Relaxed surfaces of Sr2Ag3In (Cm)

Miller indices refer to the conventional cell with roughly a = 11.3 Å, b = 4.9 Å, c = 7.9 Å, beta = 131.8°. A slab's termination, or an adsorbate's site, needn't be the most stable one. Unless it was free, the lattice is the bulk crystal's, which may come from another functional.

A (11-2) slab (15 Ag, 5 In and 10 Sr atoms), relaxed in r2SCAN+rVV10 with the first 8 atoms held:
30
Lattice="6.0335 0 0 2.7462 8.9512 0 0 0 28.5777" pbc="T T F"
Ag 1.748 1.11 12.215
Ag 3.61 4.598 13.475
Ag 5.841 0.35 14.155
Sr 5.515 7.575 14.155
In 3.479 1.94 14.408
Sr 6.603 3.672 14.451
Ag 2.487 6.618 15.103
Ag 1.603 1.155 16.362
Ag 4.823 2.516 8.052
Sr 6.666 5.442 8.292
In 7.49 8.724 8.531
Sr 1.797 1.454 8.647
Ag 3.755 7.19 8.64
Ag 3.656 4.549 9.422
Ag 5.638 8.054 10.593
Ag 1.724 3.742 11.225
Sr 4.755 2.048 11.27
In 5.486 5.392 11.502
Sr 2.553 7.092 11.61
Sr 3.51 4.147 16.997
Ag 6.6 5.83 17.061
Sr 4.597 0.198 17.265
In 4.275 7.461 17.345
Ag 6.491 3.139 18.013
Ag 2.425 6.544 19.21
Ag 4.408 2.335 19.761
Sr 1.361 0.73 20.037
In 2.188 3.956 20.199
Sr 5.363 5.589 20.222
Ag 7.083 8.561 20.419

A (31-2) slab (15 Ag, 5 In and 10 Sr atoms), relaxed in r2SCAN+rVV10 with the first 8 atoms held:
30
Lattice="6.2627 0 0 -2.6457 8.8231 0 0 0 28.3307" pbc="T T F"
Ag -0.757 5.909 12.164
In 1.191 2.609 13.344
Sr 0.457 8.497 14.043
Ag 3.574 6.747 14.081
Sr 4.337 3.533 14.342
Ag 1.18 5.262 14.303
Ag -0.045 0.624 14.986
In -0.743 6.147 16.166
In 2.681 4.174 7.889
Sr 4.34 1.294 8.274
Sr -0.548 5.359 8.55
Ag -1.49 8.567 8.642
Ag 2.562 6.872 8.752
Ag 1.149 2.414 9.355
In 0.523 7.859 10.516
Ag -0.792 3.239 11.198
Sr 2.415 4.954 11.276
Ag 3.108 1.716 11.425
Sr 0.012 0.013 11.555
Sr 1.167 3.168 16.843
Ag 4.331 1.466 16.937
Sr 2.386 7.081 17.119
Ag -0.674 8.759 17.21
Ag 4.256 4.171 17.794
In 0.062 0.772 19.086
Ag 2.212 4.987 19.575
Ag -0.018 3.403 19.779
Sr -0.916 6.528 19.771
Sr 3.227 1.85 20.014
Ag 2.134 7.644 20.268

A (001) slab (9 Ag, 3 In and 6 Sr atoms), relaxed in r2SCAN+rVV10 with the first 6 atoms held:
18
Lattice="4.9216 0 0 -2.4608 5.5089 0 0 0 30.374" pbc="T T F"
Sr 0 5.231 13.452
Ag 2.461 3.014 13.562
Ag 0 1.987 14.56
In 2.461 4.91 15.776
Ag 0 3.954 16.769
Sr 2.461 1.722 16.922
Sr 2.461 5.476 7.636
Ag 0 3.268 8.063
Ag 2.461 2.217 8.716
In 0 5.264 10.036
Ag 2.461 4.243 10.993
Sr 0 2.022 11.179
Sr 2.461 4.915 19.196
Ag 0 2.7 19.338
Ag 2.461 1.613 20.284
In 0 4.681 21.688
Ag 2.461 3.64 22.23
Sr 0 1.441 22.673

A (20-1) slab (9 Ag, 3 In and 6 Sr atoms), relaxed in r2SCAN+rVV10 with the first 6 atoms held:
18
Lattice="4.9216 0 0 -2.4608 5.759 0 0 0 29.7331" pbc="T T F"
Sr 0 2.662 13.202
Ag 2.461 5.034 13.347
Ag 2.461 0.324 14.323
Ag 2.461 2.928 15.423
In 0 3.967 16.327
Sr 0 0.546 16.531
Sr 2.461 2.396 7.669
Ag 0 4.709 8.049
Ag 0 0.039 8.744
Ag 0 2.583 9.91
In 2.461 3.686 10.817
Sr 2.461 0.27 11.015
Sr 2.461 2.939 18.682
Ag 0 5.326 18.904
Ag 0 0.736 19.828
Ag 0 3.291 21.02
In 2.461 4.435 21.736
Sr 2.461 0.997 22.096

A (31-1) slab (15 Ag, 5 In and 10 Sr atoms), relaxed in r2SCAN+rVV10 with the first 11 atoms held:
30
Lattice="6.2627 0 0 -3.1069 8.6538 0 0 0 28.4092" pbc="T T F"
Sr 4.325 2.748 11.735
Ag 0.007 8.324 12.077
Ag 1.179 3.073 13.455
Sr -3.099 8.643 13.776
Ag 3.11 5.122 13.879
In 3.125 1.157 14.473
Sr -0.004 6.241 14.613
Ag 5.048 3.163 14.954
Ag 3.113 6.566 16.332
Sr 1.942 3.483 16.654
Ag -1.218 8.615 16.756
Ag 0.5 4.785 7.923
Sr 5.496 1.738 7.978
Ag 2.381 6.804 8.262
In 2.351 2.755 8.608
Sr -0.747 7.905 8.827
Ag 4.25 4.782 9.186
Ag 2.392 8.315 10.572
Sr 1.252 5.173 10.925
Ag 1.191 1.646 10.984
In -1.909 6.325 11.591
Sr 5.027 1.04 17.425
In -1.212 4.645 17.38
Ag 0.722 6.607 17.87
Ag 1.824 1.361 19.265
Sr 3.718 6.926 19.548
Ag 3.77 3.366 19.553
In 0.494 8.086 20.302
Sr 0.618 4.346 20.38
Ag 5.579 1.332 20.45

A (310) slab (15 Ag, 5 In and 10 Sr atoms), relaxed in r2SCAN+rVV10 with the first 6 atoms held:
30
Lattice="7.7665 0 0 -3.7019 8.4347 0 0 0 25.6665" pbc="T T F"
Sr -0.135 0.591 12.461
In 5.222 3.204 12.82
Ag -2.451 6.022 12.807
Ag 2.358 6.009 12.831
Ag 2.309 3.163 12.894
Sr 3.717 0.179 13.206
Sr 3.808 0.486 7.814
In 1.391 2.923 7.931
Ag 6.332 2.967 8.186
Ag 1.423 5.721 8.24
Ag -1.382 5.802 8.181
Sr 4.042 8.337 8.435
Sr 3.883 4.657 10.023
Ag 2.292 1.726 10.439
Ag 5.317 1.713 10.443
Ag -1.425 7.338 10.523
In 1.533 7.361 10.476
Sr -0.028 4.319 10.804
Sr -0.115 4.844 14.778
Ag 6.036 1.815 15.183
Ag 1.284 1.877 15.199
In -2.521 7.497 15.213
Ag 2.332 7.444 15.258
Sr 3.703 4.447 15.667
Sr 3.587 0.679 17.177
Ag -1.564 6.001 17.407
Ag 1.263 6.016 17.4
Ag 6.112 3.178 17.58
In 1.106 3.207 17.77
Sr 7.411 0.042 17.993

A (111) slab (15 Ag, 5 In and 10 Sr atoms), relaxed in r2SCAN+rVV10 with the first 12 atoms held:
30
Lattice="6.0335 0 0 2.7579 8.7713 0 0 0 28.7963" pbc="T T F"
Ag 3.017 1.096 11.811
Sr 5.864 6.294 11.876
Ag 1.075 3.131 12.256
In 2.74 6.524 13.593
Sr 4.037 3.402 13.961
Ag 6.898 8.577 14.062
Sr 1.099 0.916 14.822
Ag 7.043 4.489 14.758
Ag 5.102 6.523 15.203
In 4.008 1.146 16.54
Sr 8.063 6.795 16.908
Ag 2.132 3.199 17.008
In 3.29 8.365 7.674
Sr 4.849 5.445 7.979
Ag 4.905 1.673 8.379
Ag 7.782 6.374 8.927
Sr 1.842 2.799 9.005
Ag 5.793 8.422 9.244
In 4.781 3.225 10.63
Sr 6.021 0.006 11.053
Ag 2.879 5.186 11.133
Sr 5.156 4.289 17.723
Ag 5.038 7.883 17.676
Ag 0.33 1.051 18.124
In 2.007 4.51 19.682
Sr 3.384 1.356 19.85
Ag 6.24 6.635 19.824
Ag 6.407 2.376 20.519
Sr 3.22 7.554 20.679
Ag 4.619 4.486 20.777

A (010) slab (15 Ag, 5 In and 10 Sr atoms), relaxed in r2SCAN+rVV10:
30
Lattice="7.7665 0 0 0.3628 8.1595 0 0 0 25.2431" pbc="T T F"
In 5.511 5.865 7.591
Sr 3.956 0.943 7.81
Ag 1.478 3.244 7.821
Ag 2.722 5.715 7.792
Sr 0.383 8.11 7.763
Ag 6.429 3.246 7.889
Ag 2.723 7.223 10.143
Ag 5.696 7.235 10.142
Ag 6.376 1.668 10.182
In 1.527 1.757 10.186
Sr 4.085 4.076 10.225
Sr 0.236 4.933 10.236
Sr 3.944 0.804 12.622
Ag 6.437 3.107 12.622
Ag 1.684 3.19 12.622
Ag 2.687 5.834 12.622
In 5.632 5.845 12.622
Sr 0.379 8.154 12.622
Sr 4.085 4.076 15.018
Sr 0.236 4.933 15.008
Ag 6.376 1.668 15.061
In 1.527 1.757 15.057
Ag 2.723 7.223 15.1
Ag 5.696 7.235 15.101
Sr 3.956 0.943 17.433
Ag 1.478 3.244 17.422
Ag 6.429 3.246 17.354
Ag 2.722 5.715 17.451
Sr 0.383 8.11 17.48
In 5.511 5.865 17.652

A (130) slab (21 Ag, 7 In and 14 Sr atoms), relaxed in r2SCAN+rVV10 with the first 16 atoms held:
42
Lattice="7.7665 0 0 -3.3391 12.4841 0 0 0 26.4907" pbc="T T F"
Ag 2.672 6.65 11.383
In 5.585 6.732 11.366
Ag 1.614 4.08 11.899
Ag 6.423 4.053 11.905
Sr 3.93 1.802 12.357
Sr 0.015 0.968 12.525
Ag -1.03 11.135 12.991
In 1.883 11.217 12.974
Ag 2.721 8.538 13.513
Ag -2.088 8.565 13.508
Sr 0.228 6.286 13.966
Sr 4.08 5.452 14.133
Ag 6.374 3.135 14.599
In 1.521 3.218 14.583
Ag 2.358 0.539 15.121
Ag 5.315 0.565 15.116
Sr -3.318 12.458 7.887
In 1.678 10.354 8.193
Ag -1.094 10.049 8.381
Ag 5.432 7.653 8.772
Ag 2.638 7.777 8.83
Sr 0.255 5.462 9.217
Sr 4.102 4.495 9.322
In 1.538 2.329 9.666
Ag 6.469 2.227 9.829
Ag -0.98 12.134 10.265
Ag 1.982 12.209 10.26
Sr 4.26 9.845 10.832
Sr 0.334 8.981 11.017
Sr 4.299 10.796 15.452
Sr 0.345 9.921 15.677
Ag 2.593 7.511 16.172
In 5.409 7.604 16.375
Ag -1.283 5.024 16.674
Ag 1.533 4.998 16.682
Sr 3.983 2.836 17.117
Sr 0.055 1.931 17.33
Ag -0.872 12.145 17.742
In 1.899 12.193 17.911
Ag 2.818 9.581 17.985
Ag -2.091 9.738 18.103
Sr 0.311 7.303 18.548

A (10-1) slab (12 Ag, 4 In and 8 Sr atoms), relaxed in r2SCAN+rVV10 with the first 8 atoms held:
24
Lattice="4.9216 0 0 0 8.1675 0 0 0 29.4936" pbc="T T F"
Ag 2.461 0.829 12.538
Ag 0 2.261 12.552
Sr 2.461 3.913 14.035
Sr 0 7.146 14.028
Ag 2.461 0.67 15.491
In 0 2.048 15.459
Ag 0 4.741 16.417
Ag 2.461 6.172 16.432
In 0 2.41 7.785
Ag 2.461 0.926 7.985
Ag 0 5.008 8.78
Ag 2.461 6.374 8.807
Sr 2.461 3.263 10.15
Sr 0 8.099 10.131
Ag 0 4.923 11.66
In 2.461 6.315 11.653
Sr 2.461 3.02 17.887
Sr 0 7.779 17.853
Ag 0 4.715 19.591
In 2.461 6.015 19.558
Ag 2.461 0.593 20.079
Ag 0 1.978 20.08
Sr 2.461 3.386 21.733
Sr 0 7.33 21.714

A (11-1) slab (12 Ag, 4 In and 8 Sr atoms), relaxed in r2SCAN+rVV10 with the first 10 atoms held:
24
Lattice="6.0335 0 0 0.7389 6.2189 0 0 0 31.2441" pbc="T T F"
Ag 1.748 4.109 12.36
Sr 5.864 1.198 13.151
In 3.479 5.862 13.917
Ag 5.841 4.337 14.43
Sr 2.769 2.808 15.232
Ag 1.603 6.074 16.012
Ag 5.775 2.4 16.516
Sr 4.595 5.708 17.307
In 1.472 4.153 18.073
Ag 3.833 2.628 18.586
Ag 4.717 3.478 7.997
Ag 3.629 5.907 8.413
Sr 1.732 2.902 8.98
In 4.769 1.283 9.635
Ag 1.708 6.035 10.354
Sr 4.725 4.497 11.105
Ag 2.862 1.562 11.816
Sr 0.738 1.109 19.397
Ag 5.665 4.414 20.213
Ag 3.79 0.743 20.702
Sr 2.622 3.962 21.432
In 5.506 2.549 22.347
Ag 1.719 0.855 22.576
Sr 5.529 5.779 23.508

A (112) slab (15 Ag, 5 In and 10 Sr atoms), relaxed in r2SCAN+rVV10 with the first 12 atoms held:
30
Lattice="6.0335 0 0 0.7507 12.5157 0 0 0 25.2993" pbc="T T F"
Sr 0.011 0.009 10.885
Ag 3.017 1.252 11.404
Ag 1.075 3.334 11.358
Ag 0.864 9.053 11.83
In 2.74 6.947 11.858
Sr 3.856 10.31 12.308
Sr 4.037 4 12.951
Ag 5.102 7.325 13.423
Ag 1.009 5.243 13.469
Ag 4.14 0.528 13.895
In 0.733 10.938 13.923
Sr 1.099 1.786 14.373
In 1.408 11.307 7.703
Ag 4.93 0.86 8.07
Sr 1.855 2.301 8.204
Sr 2.843 8.5 8.746
Ag 3.757 11.739 9.287
Ag 5.787 9.726 9.392
In 4.783 3.069 9.691
Ag 2.873 5.063 9.835
Sr 5.863 6.287 10.323
Sr 2.065 7.984 15.026
Ag 5.06 9.186 15.454
Ag 3.092 11.182 15.467
Ag 2.184 4.561 15.86
In 4.046 2.48 16.132
Sr 5.179 5.724 16.437
Sr 6.05 11.85 17.095
Ag 2.303 0.685 17.301
Ag 0.511 2.747 17.287
